Relaxed point defects in Ba2Sc2O5 (Ima2)

Each is one defect in a periodic cell, named by the atoms that it adds and removes. Nearby atoms may have rearranged, and its site needn't be the most stable one. Unless it was free, the lattice is the bulk crystal's, which may come from another functional.

One O vacancy (Ba20O49Sc20), relaxed in r2SCAN:
89
Lattice="-8.156 3.0318 8.9028 0 6.0637 17.8057 16.3119 6.0637 -11.8705" pbc="T T T"
Ba 14.518 5.993 -8.866
O 16.173 7.558 -7.432
Sc 12.215 6.516 -6.083
O 10.388 5.776 -5.859
O 12.205 8.199 -5.018
O 8.03 4.53 -4.466
Sc 12.411 8.751 -3.133
Ba 9.931 5.996 -2.991
O 5.938 2.731 -2.901
O 12.214 7.119 -2.055
O 8.018 4.568 -1.499
O 8.286 7.584 -1.512
Sc 4.074 5.7 -0.174
Ba 1.773 3.001 -0.017
Sc 8.137 6.073 -0.008
O 5.925 6.398 0.037
Ba 9.931 9.184 0.023
Ba 14.515 9.176 -0.038
O 12.237 8.104 0.948
O 4.074 4.106 0.958
O -0.101 1.511 1.443
O 8.257 7.591 1.476
Sc 12.234 8.671 2.823
Ba 6.337 6.125 2.942
O 2.17 2.767 3.048
Sc 0.008 3.035 2.96
Ba 1.801 6.126 2.95
O 5.892 8.815 3.045
Sc 8.154 9.09 2.979
O 10.387 9.376 3.016
O 4.077 5.001 3.91
O 0.119 4.568 4.433
O 8.251 7.559 4.439
O 8.086 10.609 4.428
Sc 4.07 5.642 5.769
Ba -1.755 3.111 5.916
Sc 0.012 6.056 5.934
Ba 6.38 9.026 5.923
Ba 9.942 9.139 5.916
Sc 8.221 12.109 5.921
Sc 16.063 12.097 5.931
O 2.241 6.381 5.987
O 5.901 6.373 6.01
O 10.412 11.789 6.028
O 14.026 11.776 6.035
O 0.175 4.53 7.394
O 8.052 10.586 7.412
Sc 4.064 9.521 8.725
O -2.063 3.21 8.872
Ba -1.814 5.953 8.879
Ba 1.769 6.171 8.883
O 5.905 8.805 8.943
Sc 8.158 9.115 8.901
Ba 9.927 12.054 8.9
O 2.224 8.809 8.952
O 12.22 13.106 9.819
O 0.133 4.568 10.365
O -0.144 7.568 10.362
O 8.019 10.634 10.38
O 8.267 13.624 10.371
Sc -4.094 6.39 11.668
Sc -0.022 6.065 11.847
O -2.205 5.769 11.929
O 2.232 6.386 11.938
Ba 1.766 9.025 11.857
Ba 6.372 9.016 11.859
Sc 8.142 12.126 11.871
O 5.915 12.431 11.949
O 4.076 10.051 12.82
O -0.156 7.602 13.334
O 8.255 13.673 13.352
Sc 4.06 9.444 14.699
Ba -6.362 5.975 14.789
Ba -1.818 5.98 14.753
Ba 1.738 6.155 14.784
Sc -0.021 9.093 14.834
Ba 6.349 12.127 14.816
O 2.175 8.813 14.874
O -4.086 7.017 15.76
O 4.065 11.108 15.77
O -0.144 7.542 16.322
O 0.112 10.632 16.31
Sc -4.106 6.477 17.646
Ba -1.796 9.219 17.789
O 2.219 12.441 17.868
O -4.088 8.145 18.706
O 0.112 10.601 19.276
Sc -4.088 8.698 20.602
O -2.245 9.398 20.825
